Relaxed structures: Y2NiGe3

In Y2NiGe3, a fraction x of the Y atoms was replaced by Dy. Every composition used one cell of 12 atoms with 4 of these sites, and the atoms and the lattice relaxed.

Y2NiGe3 (P6/mmm), relaxed in PBEsol (VASP):
{"group": "P6/mmm", "cell": {"a": 8.129, "c": 3.999}, "sites": [["Ge", "6m", 0.1732, 0.3464, 0.5], ["Ni", "2d", "1/3", "2/3", 0.5], ["Y", "1a", 0, 0, 0], ["Y", "3f", 0, 0.5, 0]]}
